Relaxed structures: P4/nmm PrOCl(001) on Fd-3m Ge(110)

4 cells of PrOCl(001) on 3 of Ge(110), with [110] along [001]; the film is strained by +4.3% and −1.7% in the plane and −1.2% along its normal. The learned potential PET-MAD placed the film on the substrate, for up to three pairs of terminations. DFT then relaxed up to 6 Å on each side of the interface, with the rest of the substrate held and the rest of the film rigid, and the same atoms of each slab alone.

The interface (24 Cl, 66 Ge, 6 H, 24 O and 24 Pr atoms), relaxed in r2SCAN+rVV10:
144
Lattice="0 5.658 0 -12.0024 0 0 0 0 56" pbc="T T F"
H -11.991 1.942 6.635
H -7.991 1.942 6.635
H -3.99 1.942 6.635
H -10.001 5.136 6.631
H -6 5.136 6.631
H -1.999 5.136 6.631
Ge -11.999 2.852 7.877
Ge -7.998 2.852 7.877
Ge -3.997 2.852 7.877
Ge -9.998 4.229 7.877
Ge -5.997 4.229 7.877
Ge -1.997 4.229 7.877
Ge -9.998 0.001 9.848
Ge -5.998 0.001 9.848
Ge -1.997 0.001 9.848
Ge -11.998 1.418 9.848
Ge -7.998 1.418 9.848
Ge -3.997 1.418 9.848
Ge -9.999 4.246 11.85
Ge -5.999 4.246 11.85
Ge -1.998 4.246 11.85
Ge -12.001 2.829 11.85
Ge -8 2.829 11.85
Ge -3.999 2.829 11.85
Ge -10.002 0 13.851
Ge -6.001 0 13.851
Ge -2 0 13.851
Ge -8.002 1.415 13.851
Ge -4.001 1.415 13.851
Ge 0 1.415 13.851
Ge -8.002 2.829 15.851
Ge -4.001 2.829 15.851
Ge 0 2.829 15.851
Ge -10.002 4.244 15.851
Ge -6.001 4.244 15.851
Ge -2 4.244 15.851
Ge -10.002 0 17.852
Ge -6.001 0 17.852
Ge -2 0 17.852
Ge -8.002 1.415 17.852
Ge -4.001 1.415 17.852
Ge 0 1.415 17.852
Ge -8.002 2.829 19.852
Ge -4.001 2.829 19.852
Ge 0 2.829 19.852
Ge -10.002 4.244 19.852
Ge -6.001 4.244 19.852
Ge -2 4.244 19.852
Ge -10.002 0 21.852
Ge -6.001 0 21.852
Ge -2 0 21.852
Ge -8.002 1.415 21.852
Ge -4.001 1.415 21.852
Ge 0 1.415 21.852
Ge -3.992 2.85 23.837
Ge -6.021 4.226 23.838
Ge -1.964 4.236 23.843
Ge -11.96 2.832 23.868
Ge -8.025 2.817 23.878
Ge -9.984 4.302 23.907
Ge -6.051 0.017 25.833
Ge -3.987 1.331 25.795
Ge -1.946 5.632 25.841
Ge -11.958 1.442 25.926
Ge -7.997 1.51 25.965
Ge -9.977 5.628 26.012
Ge -3.875 3.124 27.414
Ge -11.957 3.326 27.505
Ge -6.176 3.872 27.489
Ge -2.033 4.577 28.111
Ge -8.072 2.56 28.246
Ge -9.86 4.385 28.206
Cl -3.725 2.157 30.436
Cl -6.418 5.042 30.366
Cl -10.183 2.095 30.621
Cl -0.694 5.034 30.813
Pr -6.745 2.167 31.833
Pr -9.873 4.999 31.903
Pr -3.759 5.005 31.925
Pr -0.774 2.168 32.035
O -8.264 0.752 32.993
O -8.265 3.584 32.984
O -5.286 0.765 33.07
O -5.287 3.58 33.06
O -2.312 3.586 33.145
O -11.275 0.753 33.214
O -2.313 0.762 33.154
O -11.274 3.586 33.196
Pr -6.797 4.998 34.209
Pr -9.73 2.17 34.26
Pr -3.811 2.175 34.297
Pr -0.797 4.999 34.33
Cl -6.784 2.171 35.603
Cl -0.783 2.171 35.603
Cl -9.785 5 35.603
Cl -3.784 5 35.603
Cl -9.785 2.173 37.338
Cl -3.783 2.173 37.338
Cl -6.784 5.002 37.338
Cl -0.783 5.002 37.338
Pr -6.788 2.173 38.658
Pr -0.786 2.173 38.658
Pr -9.788 5.002 38.658
Pr -3.787 5.002 38.658
O -11.289 0.758 39.832
O -8.29 0.758 39.828
O -5.288 0.758 39.832
O -2.288 0.758 39.828
O -11.29 3.587 39.828
O -8.288 3.587 39.832
O -5.289 3.587 39.828
O -2.287 3.587 39.832
Pr -9.787 2.174 41.001
Pr -3.785 2.174 41.001
Pr -6.786 5.003 41.001
Pr -0.785 5.003 41.001
Cl -6.784 2.171 42.322
Cl -0.783 2.171 42.322
Cl -9.785 5 42.322
Cl -3.784 5 42.322
Cl -9.785 2.173 44.057
Cl -3.783 2.173 44.057
Cl -6.784 5.002 44.057
Cl -0.783 5.002 44.057
Pr -6.792 2.174 45.424
Pr -0.791 2.174 45.424
Pr -9.793 5.003 45.424
Pr -3.792 5.003 45.424
O -11.287 0.759 46.62
O -8.29 0.759 46.618
O -5.285 0.759 46.62
O -2.289 0.759 46.618
O -11.291 3.589 46.618
O -8.286 3.588 46.62
O -5.29 3.589 46.618
O -2.285 3.588 46.62
Pr -9.789 2.173 47.821
Pr -3.787 2.173 47.821
Pr -6.788 5.002 47.821
Pr -0.787 5.002 47.821
Cl -6.79 2.171 49.237
Cl -0.788 2.171 49.237
Cl -9.79 5 49.237
Cl -3.789 5 49.237

The strained slab of P4/nmm PrOCl(001) alone (24 Cl, 24 O and 24 Pr atoms), relaxed in r2SCAN+rVV10:
72
Lattice="0 5.658 0 -12.0024 0 0 0 0 32" pbc="T T F"
Cl -9.732 2.193 6.693
Cl -3.732 2.192 6.692
Cl -6.731 5.022 6.692
Cl -0.729 5.022 6.692
Pr -6.731 2.194 8.097
Pr -0.73 2.194 8.097
Pr -9.732 5.023 8.097
Pr -3.731 5.023 8.097
O -11.232 0.779 9.273
O -8.232 0.779 9.273
O -5.231 0.779 9.273
O -2.231 0.779 9.273
O -11.232 3.608 9.273
O -8.232 3.608 9.273
O -5.231 3.608 9.273
O -2.231 3.608 9.272
Pr -9.732 2.193 10.448
Pr -3.731 2.193 10.447
Pr -6.732 5.022 10.447
Pr -0.731 5.022 10.447
Cl -6.731 2.193 11.774
Cl -0.73 2.193 11.774
Cl -9.732 5.022 11.774
Cl -3.731 5.022 11.774
Cl -9.732 2.195 13.508
Cl -3.73 2.195 13.508
Cl -6.731 5.024 13.508
Cl -0.73 5.024 13.508
Pr -6.735 2.195 14.829
Pr -0.733 2.195 14.829
Pr -9.735 5.024 14.829
Pr -3.734 5.024 14.829
O -11.236 0.78 16.002
O -8.237 0.78 15.999
O -5.235 0.78 16.002
O -2.236 0.78 15.999
O -11.237 3.61 15.999
O -8.235 3.609 16.002
O -5.236 3.61 15.999
O -2.234 3.609 16.002
Pr -9.734 2.196 17.172
Pr -3.732 2.196 17.172
Pr -6.733 5.025 17.172
Pr -0.732 5.025 17.172
Cl -6.731 2.193 18.493
Cl -0.73 2.193 18.493
Cl -9.732 5.022 18.493
Cl -3.731 5.022 18.493
Cl -9.732 2.195 20.227
Cl -3.73 2.195 20.227
Cl -6.731 5.024 20.227
Cl -0.73 5.024 20.227
Pr -6.739 2.196 21.594
Pr -0.738 2.196 21.594
Pr -9.74 5.025 21.594
Pr -3.739 5.025 21.594
O -11.234 0.781 22.79
O -8.238 0.781 22.789
O -5.232 0.781 22.79
O -2.236 0.781 22.789
O -11.238 3.611 22.789
O -8.233 3.61 22.79
O -5.237 3.611 22.789
O -2.232 3.61 22.79
Pr -9.736 2.195 23.991
Pr -3.734 2.195 23.991
Pr -6.735 5.024 23.991
Pr -0.734 5.024 23.991
Cl -6.737 2.193 25.407
Cl -0.735 2.193 25.407
Cl -9.737 5.022 25.407
Cl -3.736 5.022 25.407
